Relaxed surfaces of Mn3Si4 (I4/mmm)

Miller indices refer to the conventional cell with roughly a = 2.9 Å, c = 18.4 Å. A slab's termination, or an adsorbate's site, needn't be the most stable one. Unless it was free, the lattice is the bulk crystal's, which may come from another functional.

A (110) slab (15 Mn and 20 Si atoms, net moment 7.7 μB), relaxed in r2SCAN:
35
Lattice="4.0653 0 0 -2.0327 9.1898 0 0 0 22.4107" pbc="T T F"
Si 2.033 3.908 7
Si 0 5.282 7
Si 2.033 1.456 7.067
Si 0 7.733 7.067
Mn 0 0 7.197
Mn 0 2.676 7.21
Mn 2.033 6.514 7.21
Mn 2.033 0 9.117
Si 0 3.907 9.132
Si 2.033 5.283 9.132
Mn 2.033 2.803 9.161
Mn 0 6.387 9.161
Si 0 1.382 9.291
Si 2.033 7.808 9.291
Mn 0 0 11.205
Si 2.033 1.312 11.205
Mn 0 2.8 11.205
Si 2.033 3.892 11.205
Si 0 5.298 11.205
Mn 2.033 6.39 11.205
Si 0 7.878 11.205
Si 0 1.382 13.119
Si 2.033 7.808 13.119
Mn 2.033 0 13.293
Mn 2.033 2.803 13.25
Si 0 3.907 13.279
Si 2.033 5.283 13.279
Mn 0 6.387 13.25
Mn 0 0 15.214
Mn 0 2.676 15.201
Mn 2.033 6.514 15.201
Si 2.033 1.456 15.344
Si 0 7.733 15.344
Si 2.033 3.908 15.41
Si 0 5.282 15.41

A (107) slab (18 Mn and 24 Si atoms, net moment 15.5 μB), relaxed in r2SCAN:
42
Lattice="2.8746 0 0 -1.4373 13.6264 0 0 0 24.1771" pbc="T T F"
Si 0 6.734 6.974
Si 1.437 8.778 6.953
Si 0 3.011 7.119
Mn 0 10.736 7.101
Mn 1.437 1.013 7.22
Mn 1.437 4.89 7.327
Si 1.437 12.673 7.276
Mn 0 8.483 8.849
Si 0 4.577 9.088
Si 1.437 6.644 9.06
Mn 0 12.351 9.186
Mn 1.437 2.69 9.257
Si 1.437 10.383 9.299
Si 0 0.617 9.366
Mn 0 6.327 10.892
Si 0 2.461 11.072
Si 1.437 4.519 11.098
Si 1.437 8.332 11.079
Mn 0 10.255 11.146
Si 1.437 12.165 11.197
Mn 1.437 0.618 11.295
Mn 0 4.178 12.882
Si 1.437 6.258 12.98
Mn 0 8.168 13.031
Si 0 0.278 13.079
Si 1.437 2.336 13.105
Si 1.437 10.091 13.099
Mn 0 12.096 13.285
Si 1.437 4.179 14.811
Mn 0 2.107 14.921
Si 1.437 8.04 14.878
Mn 0 6.072 14.992
Si 1.437 0.22 15.089
Si 1.437 11.779 15.118
Mn 0 9.94 15.328
Si 1.437 5.75 16.902
Mn 1.437 13.533 16.851
Mn 0 3.784 16.957
Si 1.437 1.785 17.059
Mn 0 7.687 17.077
Si 1.437 9.645 17.224
Si 0 11.689 17.203

A (105) slab (15 Mn and 20 Si atoms, net moment 7.7 μB), relaxed in r2SCAN:
35
Lattice="2.8746 0 0 -1.4373 11.6661 0 0 0 25.3611" pbc="T T F"
Si 0 10.539 6.873
Mn 1.437 8.599 7.432
Si 0 6.596 7.703
Mn 1.437 4.63 8.145
Mn 1.437 0.768 8.543
Si 0 2.701 8.496
Si 1.437 10.58 8.978
Si 0 8.534 9.34
Mn 1.437 6.705 9.816
Si 0 4.635 10.274
Mn 1.437 2.745 10.407
Si 0 0.852 10.823
Mn 0 10.535 10.858
Si 1.437 8.791 11.349
Si 0 6.757 11.665
Mn 1.437 4.987 12.185
Si 0 2.932 12.405
Mn 1.437 1.041 12.681
Si 1.437 10.816 12.956
Mn 0 8.761 13.176
Si 1.437 6.992 13.696
Si 0 4.958 14.013
Si 0 1.231 14.538
Mn 1.437 3.213 14.503
Mn 0 11.004 14.954
Si 1.437 9.114 15.087
Mn 0 7.044 15.545
Si 1.437 5.214 16.021
Si 0 3.168 16.383
Mn 1.437 1.314 16.818
Si 1.437 11.048 16.865
Mn 0 9.119 17.216
Si 1.437 7.153 17.659
Mn 0 5.149 17.929
Si 1.437 3.21 18.489

A (112) slab (18 Mn and 24 Si atoms, net moment 16 μB), relaxed in r2SCAN:
42
Lattice="4.0653 0 0 0 9.4119 0 0 0 25.8758" pbc="T T F"
Si 0 5.358 6.893
Mn 2.033 6.474 7.468
Si 0 7.705 7.642
Mn 2.033 8.977 8.124
Si 0 0.879 8.297
Si 0 3.35 8.468
Mn 2.033 2.128 8.63
Si 2.033 4.657 8.926
Mn 0 5.817 9.319
Si 2.033 7.173 9.852
Mn 0 8.519 10.023
Si 2.033 0.385 10.435
Mn 0 1.847 10.559
Si 2.033 2.926 10.797
Si 0 4.25 10.968
Mn 2.033 5.333 11.309
Si 0 6.704 11.564
Mn 2.033 8.056 12.12
Si 0 0.072 12.208
Mn 2.033 1.406 12.591
Si 0 2.5 12.783
Si 2.033 3.839 13.093
Mn 0 4.933 13.284
Si 2.033 6.267 13.668
Mn 0 7.695 13.756
Si 2.033 9.047 14.312
Mn 0 1.006 14.567
Si 2.033 2.089 14.908
Si 0 3.413 15.079
Mn 2.033 4.492 15.317
Si 0 5.954 15.441
Mn 2.033 7.232 15.852
Si 0 8.578 16.024
Mn 2.033 0.522 16.556
Si 0 1.682 16.949
Mn 0 4.211 17.246
Si 2.033 2.989 17.408
Si 2.033 5.46 17.579
Mn 0 6.774 17.752
Si 2.033 8.046 18.234
Mn 0 9.277 18.408
Si 2.033 0.98 18.983
